Relaxed structures from a DFT study of one Co atom on free-standing pristine monolayer GaSe

They can include metastable forms and reference structures, such as a clean host or a free molecule. Learned potentials proposed many of the starting structures, and made any amorphous part.

A slab (CoGa32Se32, net moment 3 μB), relaxed in r2SCAN+rVV10:
65
Lattice="15.0029 0 0 -7.5014 12.9929 0 0 0 19" pbc="T T F"
Se 13.127 1.251 6.793
Se 3.67 10.796 6.902
Se 7.578 10.798 6.905
Se 5.626 1.105 7.041
Se -1.877 7.599 7.05
Se 1.888 1.081 7.083
Se 9.363 1.081 7.084
Se 0.014 4.367 7.055
Se 3.763 4.357 7.067
Se 7.487 4.357 7.067
Se 11.237 4.368 7.055
Se 1.903 7.612 7.141
Se 9.347 7.612 7.143
Se -3.764 10.84 7.113
Se 0.011 10.84 7.112
Se 5.626 7.634 7.185
Ga 5.622 11.999 7.671
Ga -0.02 2.178 8.163
Ga 3.767 2.19 8.224
Ga 7.484 2.19 8.224
Ga 11.271 2.179 8.164
Ga -1.876 5.438 8.212
Ga 1.89 5.419 8.241
Ga 9.36 5.419 8.242
Ga -1.876 11.947 8.224
Ga 1.916 11.907 8.25
Ga 5.625 5.428 8.264
Ga -3.736 8.663 8.254
Ga -0.017 8.663 8.252
Ga 3.751 8.745 8.318
Ga 7.499 8.746 8.32
Ga -5.67 11.908 8.25
Ga 5.626 11.942 10.053
Ga -0.027 2.118 10.611
Ga 11.279 2.117 10.612
Ga -1.876 5.408 10.644
Ga -1.875 11.934 10.638
Ga 3.767 2.183 10.655
Ga 7.484 2.183 10.656
Ga 1.871 5.384 10.662
Ga 5.626 5.437 10.693
Ga 9.381 5.384 10.663
Ga -3.73 8.642 10.68
Ga -0.024 8.641 10.678
Ga -5.653 11.875 10.715
Ga 1.901 11.876 10.714
Ga 3.718 8.763 10.782
Ga 7.532 8.765 10.784
Se 13.128 0.985 11.76
Se 1.871 1.096 11.774
Se 5.626 1.091 11.824
Se 9.381 1.095 11.773
Se -0.018 4.279 11.778
Se 3.751 4.334 11.838
Se 7.5 4.334 11.838
Se 11.27 4.278 11.779
Se -1.876 7.547 11.849
Se 1.844 7.53 11.815
Se 9.406 7.531 11.816
Se 5.625 7.617 11.835
Se -3.712 10.831 11.791
Se -0.039 10.83 11.791
Co 5.623 11.477 12.136
Se 3.453 10.739 12.205
Se 7.794 10.742 12.207

A slab (CoGa32Se32, net moment 1 μB), relaxed in r2SCAN+rVV10:
65
Lattice="15.0029 0 0 -7.5014 12.9929 0 0 0 19" pbc="T T F"
Se 1.908 1.103 6.415
Se 5.661 1.094 6.403
Se 9.395 1.094 6.402
Se 13.148 1.102 6.411
Se 7.528 4.347 6.41
Se 0.027 4.353 6.408
Se 3.777 4.358 6.403
Se 11.28 4.359 6.402
Se -1.848 7.596 6.412
Se 1.902 7.596 6.413
Se 5.644 7.591 6.402
Se 9.413 7.591 6.402
Se -3.719 10.841 6.408
Se 0.027 10.844 6.413
Se 3.774 10.842 6.41
Se 7.528 10.837 6.411
Ga 0.025 2.184 7.555
Ga 3.79 2.19 7.57
Ga 7.529 2.18 7.566
Ga 11.266 2.19 7.569
Ga -1.851 5.432 7.566
Ga 1.905 5.431 7.567
Ga 5.652 5.432 7.566
Ga 9.405 5.431 7.565
Ga -3.724 8.675 7.566
Ga 0.027 8.679 7.571
Ga 3.779 8.675 7.567
Ga 7.528 8.664 7.569
Ga -5.598 11.924 7.554
Ga -1.847 11.929 7.567
Ga 1.9 11.93 7.567
Ga 5.652 11.926 7.555
Ga 0.025 2.196 9.99
Ga 3.801 2.196 10.015
Ga 7.53 2.183 9.998
Ga 11.262 2.194 10.015
Ga -1.854 5.431 9.999
Ga 1.908 5.431 9.999
Ga 5.654 5.431 9.997
Ga 9.403 5.43 9.996
Ga -3.726 8.673 9.999
Ga 0.027 8.679 10.003
Ga 3.781 8.673 10
Ga 7.53 8.659 10.015
Ga -5.589 11.918 9.989
Ga -1.845 11.931 9.999
Ga 1.899 11.932 10
Ga 5.643 11.921 9.991
Se 1.853 1.071 11.2
Se 5.664 1.099 11.166
Se 9.395 1.101 11.166
Se 13.209 1.069 11.21
Se 7.529 4.348 11.157
Se 0.027 4.351 11.159
Se 3.783 4.357 11.166
Se 11.274 4.357 11.165
Se -1.851 7.594 11.16
Se 1.905 7.594 11.16
Se 5.65 7.588 11.165
Se 9.409 7.587 11.164
Se -3.722 10.843 11.159
Se 0.027 10.848 11.16
Se 3.776 10.843 11.159
Se 7.529 10.908 11.21
Co 0.035 0.022 12.598

A slab (CoGa32Se32, net moment 3 μB), relaxed in r2SCAN+rVV10:
65
Lattice="15.0029 0 0 -7.5014 12.9929 0 0 0 19" pbc="T T F"
Se -3.719 10.805 6.849
Se 1.875 1.083 6.933
Se 9.383 1.077 6.941
Se 0.001 4.322 6.94
Se 7.506 4.328 6.913
Se 11.256 4.32 6.934
Se -1.873 7.567 6.925
Se 1.872 7.566 6.934
Se 5.619 7.582 6.935
Se 9.372 7.577 6.931
Se -0.001 10.824 6.928
Se 7.475 10.832 6.909
Se 5.615 1.091 6.962
Se 13.153 1.06 6.996
Se 3.746 4.313 6.976
Se 3.745 10.823 6.964
Ga -5.596 11.871 8.011
Ga 3.73 2.145 8.138
Ga 0.027 2.171 8.133
Ga 7.508 2.174 8.094
Ga 11.263 2.156 8.088
Ga -1.874 5.408 8.094
Ga 1.864 5.41 8.111
Ga 5.642 5.413 8.087
Ga 9.374 5.406 8.085
Ga 3.737 8.648 8.105
Ga -3.745 8.67 8.066
Ga -0.002 8.656 8.088
Ga 7.498 8.679 8.068
Ga -1.887 11.897 8.075
Ga 1.861 11.906 8.105
Ga 5.624 11.882 8.144
Ga -5.661 11.914 10.443
Ga 7.517 2.177 10.523
Ga 11.252 2.175 10.515
Ga -1.88 5.417 10.524
Ga 1.861 5.401 10.542
Ga 5.653 5.434 10.51
Ga 9.374 5.412 10.517
Ga 3.723 8.637 10.535
Ga -3.761 8.691 10.499
Ga -0.013 8.659 10.521
Ga 7.507 8.687 10.502
Ga -1.916 11.91 10.508
Ga 1.83 11.906 10.533
Ga 0.063 2.16 10.575
Ga 3.744 2.165 10.581
Ga 5.561 11.841 10.579
Co 0.302 0.082 11.669
Se 5.661 1.079 11.672
Se 9.385 1.086 11.683
Se -0.03 4.332 11.703
Se 7.509 4.339 11.686
Se 11.25 4.331 11.683
Se 3.79 4.375 11.665
Se -1.9 7.593 11.667
Se 1.847 7.562 11.695
Se 5.641 7.593 11.666
Se 9.376 7.59 11.655
Se -0.054 10.824 11.678
Se 3.658 10.786 11.704
Se -3.815 10.855 11.66
Se 13.032 1.008 11.806
Se 7.337 10.736 11.894
Se 2.05 1.381 12.151

A slab (CoGa32Se32, net moment 3 μB), relaxed in r2SCAN+rVV10:
65
Lattice="15.0029 0 0 -7.5014 12.9929 0 0 0 19" pbc="T T F"
Se 2.01 1.208 6.788
Se 7.46 10.647 6.787
Se 5.665 1.101 7.134
Se 9.419 1.069 7.109
Se 7.532 4.312 7.105
Se 11.284 4.301 7.109
Se 9.38 7.535 7.135
Se -1.903 7.619 7.117
Se 1.857 7.589 7.092
Se -0.048 10.831 7.117
Se 3.776 4.333 7.161
Se 0.008 4.353 7.191
Se 5.636 7.555 7.161
Se 3.735 10.808 7.191
Se 13.232 1.022 7.291
Se -3.947 10.94 7.339
Ga -6.042 12.149 8.112
Ga 0.261 2.15 8.207
Ga 5.77 11.691 8.206
Ga 3.742 2.13 8.263
Ga 11.283 2.147 8.292
Ga 7.551 2.163 8.283
Ga -1.903 5.449 8.288
Ga 5.67 5.388 8.292
Ga 9.403 5.371 8.283
Ga 1.908 5.455 8.288
Ga 3.731 8.612 8.288
Ga -3.797 8.68 8.295
Ga -0.014 8.67 8.28
Ga 7.528 8.687 8.262
Ga -1.915 11.94 8.295
Ga 1.83 11.916 8.288
Co 14.742 0.148 9.5
Ga 3.742 2.13 10.738
Ga 11.283 2.147 10.708
Ga 7.551 2.163 10.717
Ga -1.903 5.45 10.712
Ga 5.67 5.388 10.709
Ga 9.403 5.371 10.717
Ga 1.908 5.455 10.711
Ga 3.731 8.612 10.711
Ga -3.797 8.68 10.705
Ga -0.014 8.67 10.72
Ga 7.528 8.687 10.738
Ga -1.915 11.94 10.705
Ga 1.83 11.916 10.712
Ga 0.261 2.151 10.793
Ga 5.769 11.691 10.794
Ga -6.042 12.149 10.888
Se 13.232 1.022 11.709
Se -3.947 10.94 11.66
Se 3.776 4.333 11.839
Se 0.008 4.353 11.809
Se 5.636 7.555 11.839
Se 3.735 10.808 11.809
Se 5.665 1.101 11.866
Se 9.419 1.069 11.891
Se 7.532 4.312 11.895
Se 11.285 4.3 11.891
Se 9.38 7.535 11.865
Se -1.903 7.619 11.883
Se 1.857 7.589 11.908
Se -0.049 10.831 11.883
Se 2.009 1.208 12.212
Se 7.46 10.647 12.213

A slab (CoGa32Se32, net moment 3 μB), relaxed in r2SCAN+rVV10:
65
Lattice="15.0029 0 0 -7.5014 12.9929 0 0 0 19" pbc="T T F"
Se 1.994 1.163 7.031
Se 13.014 1.167 7.031
Se 7.508 10.673 7.034
Se 0.003 4.373 7.146
Se -3.714 10.808 7.143
Se 3.719 10.808 7.143
Se 5.636 1.091 7.21
Se 9.371 1.091 7.21
Se 3.766 4.33 7.21
Se 7.504 4.329 7.209
Se 11.241 4.33 7.21
Se -1.875 7.579 7.199
Se 1.88 7.579 7.199
Se 5.633 7.563 7.211
Se 9.374 7.563 7.211
Se 0.003 10.827 7.199
Co 7.5 12.977 7.644
Ga 0.003 2.26 8.297
Ga -1.88 5.411 8.348
Ga 1.884 5.411 8.348
Ga -3.755 8.659 8.349
Ga 3.759 8.659 8.349
Ga -5.54 11.86 8.3
Ga -1.873 11.914 8.349
Ga 1.878 11.914 8.349
Ga 5.545 11.86 8.301
Ga 3.759 2.166 8.379
Ga 7.504 2.168 8.368
Ga 11.249 2.166 8.38
Ga 5.632 5.408 8.369
Ga 9.375 5.408 8.37
Ga 7.504 8.647 8.383
Ga 0.002 8.66 8.354
Ga 0.002 2.191 10.749
Ga 3.75 2.162 10.801
Ga 7.504 2.168 10.798
Ga 11.257 2.162 10.802
Ga -1.867 5.407 10.782
Ga 1.872 5.407 10.782
Ga 5.632 5.409 10.799
Ga 9.375 5.409 10.8
Ga -3.75 8.669 10.784
Ga 0.002 8.66 10.782
Ga 3.754 8.669 10.784
Ga 7.504 8.661 10.804
Ga -5.597 11.893 10.752
Ga -1.881 11.904 10.783
Ga 1.886 11.904 10.784
Ga 5.601 11.893 10.753
Se 1.859 1.07 11.907
Se 5.626 1.075 11.949
Se 9.382 1.075 11.95
Se 13.149 1.071 11.908
Se 3.746 4.329 11.95
Se -1.875 7.576 11.934
Se 1.879 7.576 11.934
Se 0.002 10.827 11.934
Se 7.504 10.846 11.907
Se 0.002 4.333 11.957
Se 7.504 4.328 11.969
Se 11.261 4.329 11.95
Se 5.623 7.581 11.951
Se 9.384 7.582 11.951
Se -3.744 10.823 11.963
Se 3.747 10.822 11.965

A slab (CoGa32Se32, net moment 3 μB), relaxed in r2SCAN+rVV10:
65
Lattice="15.0029 0 0 -7.5014 12.9929 0 0 0 19" pbc="T T F"
Se 1.874 1.083 6.822
Se 5.615 1.094 7.149
Se 9.375 1.084 7.127
Se 13.136 1.094 7.149
Se -0.006 4.317 7.149
Se 3.754 4.318 7.149
Se 7.504 4.334 7.115
Se 11.246 4.334 7.116
Se -1.878 7.579 7.127
Se 1.874 7.575 7.125
Se 5.626 7.579 7.127
Se 9.375 7.574 7.115
Se -3.765 10.83 7.149
Se -0.005 10.83 7.125
Se 3.754 10.83 7.125
Se 7.516 10.832 7.15
Ga 0.091 2.112 8.223
Ga 3.657 2.114 8.223
Ga -5.625 12.017 8.223
Ga 7.503 2.177 8.285
Ga 11.248 2.177 8.285
Ga -1.888 5.411 8.285
Ga 1.874 5.407 8.287
Ga 5.636 5.411 8.285
Ga 9.375 5.414 8.281
Ga -3.76 8.653 8.286
Ga 0 8.663 8.283
Ga 3.748 8.663 8.283
Ga 7.508 8.655 8.285
Ga -1.881 11.913 8.288
Ga 1.875 11.909 8.283
Ga 5.631 11.913 8.288
Co 1.876 1.083 9.499
Ga 7.503 2.177 10.713
Ga 11.248 2.177 10.712
Ga -1.887 5.411 10.712
Ga 1.874 5.407 10.709
Ga 5.635 5.411 10.713
Ga 9.375 5.414 10.716
Ga -3.76 8.654 10.713
Ga 0 8.662 10.715
Ga 3.748 8.663 10.715
Ga 7.508 8.654 10.712
Ga -1.882 11.913 10.71
Ga 1.874 11.909 10.716
Ga 5.631 11.913 10.71
Ga 0.092 2.112 10.775
Ga 3.658 2.11 10.777
Ga -5.628 12.018 10.776
Se 5.616 1.093 11.849
Se 13.136 1.094 11.849
Se -0.006 4.317 11.848
Se 3.754 4.316 11.848
Se -3.766 10.831 11.849
Se 7.514 10.83 11.849
Se 9.376 1.084 11.871
Se 7.504 4.334 11.883
Se 11.247 4.334 11.882
Se -1.878 7.579 11.871
Se 1.874 7.574 11.873
Se 5.626 7.579 11.871
Se 9.375 7.574 11.882
Se -0.005 10.829 11.873
Se 3.754 10.83 11.873
Se 1.874 1.083 12.178

A slab (CoGa32Se32, net moment 3 μB), relaxed in r2SCAN+rVV10:
65
Lattice="15.0029 0 0 -7.5014 12.9929 0 0 0 19" pbc="T T F"
Se 7.498 10.861 6.824
Se 1.875 1.103 7.149
Se 5.627 1.12 7.118
Se 9.368 1.12 7.118
Se 13.119 1.103 7.15
Se -0.004 4.362 7.128
Se 3.748 4.365 7.129
Se 7.497 4.361 7.116
Se 11.247 4.365 7.129
Se -1.884 7.617 7.127
Se 1.876 7.617 7.127
Se -3.765 10.873 7.149
Se -0.004 10.863 7.129
Se 3.757 10.873 7.15
Se 5.636 7.617 7.151
Se 9.359 7.617 7.151
Ga 7.498 8.802 8.224
Ga -5.722 11.892 8.224
Ga 5.714 11.892 8.225
Ga -0.004 2.194 8.289
Ga 3.757 2.196 8.287
Ga 7.498 2.202 8.283
Ga 11.238 2.196 8.287
Ga -1.879 5.45 8.285
Ga 1.871 5.449 8.285
Ga 5.631 5.44 8.287
Ga 9.364 5.44 8.287
Ga -3.76 8.701 8.289
Ga -0.004 8.695 8.285
Ga 3.752 8.701 8.289
Ga -1.877 11.955 8.287
Ga 1.869 11.955 8.287
Co 7.498 10.862 9.5
Ga -0.004 2.194 10.711
Ga 3.757 2.197 10.714
Ga 7.498 2.201 10.718
Ga 11.238 2.197 10.714
Ga -1.878 5.45 10.717
Ga 1.871 5.45 10.717
Ga 5.631 5.441 10.714
Ga 9.364 5.44 10.714
Ga -3.76 8.701 10.711
Ga -0.004 8.695 10.717
Ga 3.752 8.701 10.711
Ga -1.877 11.956 10.714
Ga 1.869 11.956 10.714
Ga 7.498 8.802 10.776
Ga -5.722 11.892 10.776
Ga 5.714 11.892 10.776
Se 5.636 7.618 11.849
Se 9.359 7.618 11.849
Se 1.875 1.103 11.85
Se 5.627 1.12 11.883
Se 9.368 1.12 11.884
Se 13.12 1.103 11.85
Se -0.004 4.361 11.874
Se 3.748 4.365 11.872
Se 7.497 4.362 11.885
Se 11.247 4.365 11.873
Se -1.884 7.617 11.875
Se 1.876 7.617 11.874
Se -3.765 10.874 11.851
Se -0.004 10.863 11.872
Se 3.757 10.873 11.851
Se 7.498 10.861 12.176
